Relaxed structures: Im-3m V(100) on Fm-3m TiC(100)

1 cell of V(100) on 1 of TiC(100), with [010] along [011]; the film is strained by +2.7% and +2.7% in the plane and −2.6% along its normal. The learned potential PET-MAD placed the film on the substrate, for up to three pairs of terminations. DFT then relaxed up to 6 Å on each side of the interface, with the rest of the substrate held and the rest of the film rigid, and the same atoms of each slab alone.

The interface (C6Ti6V8), relaxed in r2SCAN+rVV10:
20
Lattice="3.0589 0 0 0 3.0589 0 0 0 35.84" pbc="T T F"
C 3.058 0 6.6
Ti 1.528 1.53 6.7
Ti 3.058 0.002 8.79
C 1.528 1.529 8.773
Ti 1.528 1.532 10.934
C 3.059 3.058 10.926
Ti 3.058 0.001 13.084
C 1.529 1.53 13.095
Ti 1.529 1.53 15.222
C 3.058 0.001 15.27
Ti 3.058 0.001 17.346
C 1.528 1.53 17.45
V 1.529 1.53 19.427
V 0.003 0.003 20.727
V 1.539 1.536 22.197
V 0.017 0.01 23.672
V 1.549 1.54 25.089
V 0.019 0.01 26.576
V 1.549 1.538 28.044
V 0.019 0.006 29.31

The strained slab of Im-3m V(100) alone (V8), relaxed in r2SCAN+rVV10:
8
Lattice="3.0589 0 0 0 3.0589 0 0 0 23.04" pbc="T T F"
V 1.556 1.537 6.607
V 0.027 0.009 7.844
V 1.557 1.539 9.311
V 0.029 0.011 10.799
V 1.559 1.54 12.219
V 0.029 0.01 13.706
V 1.559 1.538 15.173
V 0.028 0.007 16.44
